Relaxed surfaces of Ba3Sr3Ga2N6 (P-6)

Miller indices refer to the conventional cell with roughly a = 7.7 Å, c = 5.6 Å. A slab's termination, or an adsorbate's site, needn't be the most stable one. Unless it was free, the lattice is the bulk crystal's, which may come from another functional.

A (20-21) slab (12 Ba, 8 Ga, 24 N and 12 Sr atoms), relaxed in r2SCAN with the first 22 atoms held:
56
Lattice="7.8264 0 0 3.9132 13.0787 0 0 0 28.3651" pbc="T T F"
N 5.924 7.214 12.294
Sr 9.142 10.461 12.332
Ga 7.826 7.125 12.442
Ba 3.098 7.042 12.579
Sr 8.747 3.671 12.747
Ga 3.913 3.562 12.925
Ba 2.503 0.261 12.977
N 5.818 3.477 13.066
Sr 5.59 9.634 13.697
N 8.628 6.226 13.925
N 8.927 12.717 14.005
N 2.819 2.75 14.265
N 3.103 9.243 14.343
Ba 6.138 5.776 14.668
Sr 5.229 2.165 15.231
N 5.924 11.997 15.193
Ga 7.826 11.908 15.341
Ba 10.925 11.825 15.478
Sr 8.747 8.454 15.645
Ga 3.913 8.345 15.824
Ba 2.503 5.044 15.875
N 5.818 8.26 15.964
Sr 5.341 0.266 8.256
N 6.921 12.936 8.913
Ba 2.795 2.445 9.531
N 5.567 2.287 9.565
Ga 7.411 2.573 9.826
N 8.031 4.313 9.829
Sr 1.809 5.877 9.795
Sr 4.732 12.221 9.963
Ba 6.633 8.617 10.11
Ga 7.754 11.783 10.117
N 9.663 11.829 10.236
Sr 5.708 4.769 10.856
N 0.67 1.415 10.979
N 8.878 7.921 11.104
N 6.667 10.862 11.41
N 3.14 4.5 11.48
Ba 6.029 0.93 11.903
Sr 1.773 1.453 16.414
N 8.555 10.874 16.758
N 5.076 4.545 16.956
N 7.147 1.099 17.143
N 2.855 7.671 17.209
Ba 6.011 10.656 17.571
N 2.077 3.519 17.987
Sr 5.003 6.776 17.986
Ga 3.961 3.541 18.144
Sr 5.05 0.037 18.445
Ga 4.205 13.052 18.448
Ba 7.071 3.345 18.462
N 2.173 0.118 18.551
Ba 9.761 9.611 18.795
N 11.062 11.552 18.889
N 4.764 2.377 19.369
Ba 2.455 1.994 20.217

A (10-11) slab (9 Ba, 6 Ga, 18 N and 9 Sr atoms), relaxed in r2SCAN with the first 16 atoms held:
42
Lattice="7.8264 0 0 3.9132 8.7874 0 0 0 28.386" pbc="T T F"
Ba 6.138 1.477 11.858
Sr 5.59 5.441 12.214
N 3.103 4.858 12.695
Ba 2.503 0.389 12.757
N 8.927 8.249 13.522
Sr 8.747 3.683 13.664
Ga 3.913 3.522 13.797
N 5.818 3.395 13.901
N 5.924 7.178 14.406
Ga 7.826 7.045 14.516
Ba 3.098 6.921 14.618
N 2.819 2.314 14.794
Sr 5.229 1.443 15.512
N 8.628 5.707 15.619
Ba 6.138 5.037 16.172
Sr 1.677 0.213 16.528
Sr 5.446 1.758 8.141
Ba 6.802 5.7 8.467
N 3.136 1.23 8.656
Sr 0.952 0.273 9.499
N 8.782 4.859 9.565
Ga 7.851 8.605 9.576
N 9.774 8.647 9.66
N 5.897 3.556 9.88
Ba 3.048 3.483 10.139
Ga 7.766 3.458 10.244
N 6.677 7.393 10.482
Sr 9.308 6.637 11.219
N 8.6 2.112 11.303
N 10.972 8.552 17.017
Ba 2.258 3.856 17.119
N 4.996 3.021 17.894
Sr 8.752 7.164 18.033
Ga 3.931 7.151 18.056
N 5.818 6.926 18.338
N 1.96 1.671 18.648
Ga 3.857 1.741 18.724
N 2.861 5.805 18.751
Ba 6.93 1.479 19.042
N 4.635 0.306 19.646
Sr 4.832 4.852 19.586
Ba 6.263 8.567 20.384

A (0001) slab (6 Ba, 4 Ga, 12 N and 6 Sr atoms), relaxed in r2SCAN with the first 14 atoms held:
28
Lattice="7.8264 0 0 -3.9132 6.7779 0 0 0 24.1891" pbc="T T F"
Ba 2.503 0.504 10.696
Ba 6.138 1.916 10.696
N 0.802 2.785 10.696
Ba 3.098 4.358 10.696
Ga 0 4.519 10.696
N -1.902 4.691 10.696
N 1.101 6.08 10.696
N 2.819 0.692 13.493
N 5.818 2.095 13.493
Ga 3.913 2.259 13.493
Sr 0.921 2.468 13.493
N 3.103 3.991 13.493
Sr -2.236 4.746 13.493
Sr 1.315 6.341 13.493
Ga 3.913 2.259 7.762
N 2.883 0.642 7.965
N 5.829 2.176 7.965
Sr 0.952 2.386 8.003
N 3.027 3.96 7.965
Sr -2.323 4.76 8.003
Sr 1.371 6.409 8.003
N 0.818 2.796 16.062
N -1.901 4.671 16.062
N 1.083 6.088 16.062
Ba 2.512 0.448 16.248
Ba 6.182 1.952 16.248
Ba 3.045 4.378 16.248
Ga 0 4.519 16.153

A (11-20) slab (9 Ba, 6 Ga, 18 N and 9 Sr atoms), relaxed in r2SCAN with the first 16 atoms held:
42
Lattice="5.5927 0 0 0 13.5557 0 0 0 27.5396" pbc="T T F"
Ga 2.796 4.519 11.813
Ga 0 9.037 11.813
N 0 10.771 12.615
Sr 2.796 11.088 12.734
N 0 7.476 12.914
Sr 2.796 7.214 13.129
Sr 2.796 2.032 13.49
N 2.796 4.683 13.718
N 0 2.086 13.824
Ba 0 4.862 14.038
Ba 0 13.052 14.316
N 2.796 12.863 14.632
Ba 0 9.198 14.912
N 2.796 9.565 14.917
Ga 0 2.259 15.726
Ga 2.796 11.296 15.726
Ga 0 2.264 8.118
N 0 3.989 8.545
N 0 0.635 8.856
Sr 2.796 4.208 8.883
Sr 2.796 0.232 9.214
Sr 2.796 9.163 9.519
N 0 8.881 9.901
Ba 0 11.564 9.987
N 2.796 11.537 10.081
Ba 0 6.356 10.261
N 2.796 6.004 10.658
N 2.796 2.756 11.007
Ba 0 2.305 11.164
Sr 2.796 4.47 16.389
N 0 4.01 16.507
N 0 0.76 16.893
Sr 2.796 0.375 17.076
Sr 2.796 8.874 17.502
N 2.796 11.493 17.607
N 0 8.908 17.753
Ba 0 11.344 18.316
N 2.796 6.255 18.435
Ba 0 6.699 18.695
Ba 0 2.539 18.788
N 2.796 2.934 18.754
Ga 2.796 4.648 19.24
